Relaxed structures: Fd-3m C(110) on P21/c As2Se3(010)

6 cells of C(110) on 1 of As2Se3(010), with [1-12] along [100]; the film is strained by −0.9% and −1.9% in the plane and +0.3% along its normal. The learned potential PET-MAD placed the film on the substrate, for up to three pairs of terminations. DFT then relaxed up to 6 Å on each side of the interface, with the rest of the substrate held and the rest of the film rigid, and the same atoms of each slab alone.

The strained slab of Fd-3m C(110) alone (C132H12), relaxed in r2SCAN+rVV10:
144
Lattice="4.3063 0 0 -0.1093 12.1222 0 0 0 26.88" pbc="T T F"
C 1.041 0.034 6.784
C 0.867 1.44 6.784
C 3.891 2.054 6.782
C 3.722 3.46 6.782
C 2.44 4.073 6.783
C 2.269 5.479 6.784
C 0.988 6.095 6.785
C 0.816 7.502 6.786
C 3.839 8.114 6.784
C 3.666 9.521 6.782
C 2.384 10.135 6.783
C 2.213 11.541 6.785
C 3.071 1.473 7.857
C 1.684 2.015 7.861
C 1.622 3.496 7.86
C 0.233 4.036 7.86
C 0.166 5.518 7.859
C 3.083 6.058 7.861
C 3.019 7.537 7.859
C 1.635 8.08 7.859
C 1.565 9.559 7.859
C 0.178 10.098 7.857
C 0.114 11.578 7.859
C 3.032 12.115 7.86
C 0.889 7.559 9.149
C 0.944 1.495 9.154
C 3.812 1.999 9.15
C 3.797 3.514 9.154
C 2.36 4.019 9.155
C 2.342 5.533 9.153
C 0.906 6.043 9.153
C 3.757 8.062 9.153
C 3.744 9.576 9.151
C 2.306 10.081 9.152
C 2.287 11.596 9.153
C 0.85 12.104 9.153
C 3.098 1.495 10.41
C 1.657 1.999 10.41
C 1.644 3.516 10.41
C 0.204 4.02 10.41
C 0.191 5.536 10.41
C 3.057 6.04 10.41
C 3.043 7.556 10.41
C 1.603 8.061 10.41
C 1.59 9.577 10.41
C 0.149 10.081 10.41
C 0.136 11.597 10.41
C 3.002 12.101 10.41
C 0.945 1.495 11.673
C 3.811 1.999 11.673
C 3.797 3.516 11.673
C 2.357 4.02 11.673
C 2.344 5.536 11.673
C 0.903 6.04 11.673
C 0.89 7.556 11.673
C 3.756 8.061 11.673
C 3.743 9.577 11.673
C 2.302 10.081 11.673
C 2.289 11.597 11.673
C 0.849 12.101 11.673
C 3.098 1.495 12.935
C 1.657 1.999 12.935
C 1.644 3.516 12.935
C 0.204 4.02 12.935
C 0.191 5.536 12.935
C 3.057 6.04 12.935
C 3.043 7.556 12.935
C 1.603 8.061 12.935
C 1.59 9.577 12.935
C 0.149 10.081 12.935
C 0.136 11.597 12.935
C 3.002 12.101 12.935
C 0.945 1.495 14.197
C 3.811 1.999 14.197
C 3.797 3.516 14.197
C 2.357 4.02 14.197
C 2.344 5.536 14.197
C 0.903 6.04 14.197
C 0.89 7.556 14.197
C 3.756 8.061 14.197
C 3.743 9.577 14.197
C 2.302 10.081 14.197
C 2.289 11.597 14.197
C 0.849 12.101 14.197
C 3.098 1.495 15.46
C 1.657 1.999 15.46
C 1.644 3.516 15.46
C 0.204 4.02 15.46
C 0.191 5.536 15.46
C 3.057 6.04 15.46
C 3.043 7.556 15.46
C 1.603 8.061 15.46
C 1.59 9.577 15.46
C 0.149 10.081 15.46
C 0.136 11.597 15.46
C 3.002 12.101 15.46
C 0.945 1.496 16.717
C 3.811 1.999 16.717
C 3.798 3.516 16.717
C 2.357 4.019 16.717
C 2.344 5.536 16.717
C 0.903 6.04 16.717
C 0.89 7.557 16.717
C 3.756 8.06 16.717
C 3.743 9.577 16.717
C 2.302 10.081 16.717
C 2.289 11.598 16.717
C 0.849 12.101 16.717
C 3.097 1.494 17.976
C 1.66 2 17.976
C 1.643 3.515 17.976
C 0.206 4.021 17.976
C 0.19 5.535 17.976
C 3.059 6.041 17.976
C 3.042 7.555 17.976
C 1.605 8.062 17.976
C 1.589 9.576 17.976
C 0.151 10.082 17.976
C 0.135 11.596 17.976
C 3.004 12.102 17.976
C 0.933 1.489 19.212
C 3.824 2.007 19.212
C 3.786 3.509 19.212
C 2.37 4.028 19.212
C 2.332 5.53 19.212
C 0.917 6.048 19.212
C 0.878 7.55 19.212
C 3.769 8.068 19.212
C 3.731 9.57 19.212
C 2.316 10.089 19.212
C 2.277 11.591 19.212
C 0.862 12.109 19.212
H 3.333 1.653 20.118
H 1.427 1.845 20.116
H 1.879 3.674 20.118
H -0.026 3.865 20.116
H 0.426 5.694 20.118
H 2.826 5.885 20.116
H 3.278 7.714 20.118
H 1.373 7.906 20.116
H 1.825 9.735 20.118
H -0.081 9.926 20.116
H 0.371 11.755 20.118
H 2.772 11.946 20.116
